Relaxed crystal structures

GdCoC (P42/mmc), relaxed in r2SCAN:
{"group": "P4_2/mmc", "cell": {"a": 3.643, "c": 7.082}, "sites": [["Gd", "2e", 0, 0, 0.25], ["Co", "2b", 0.5, 0.5, 0], ["C", "2c", 0, 0.5, 0]]}
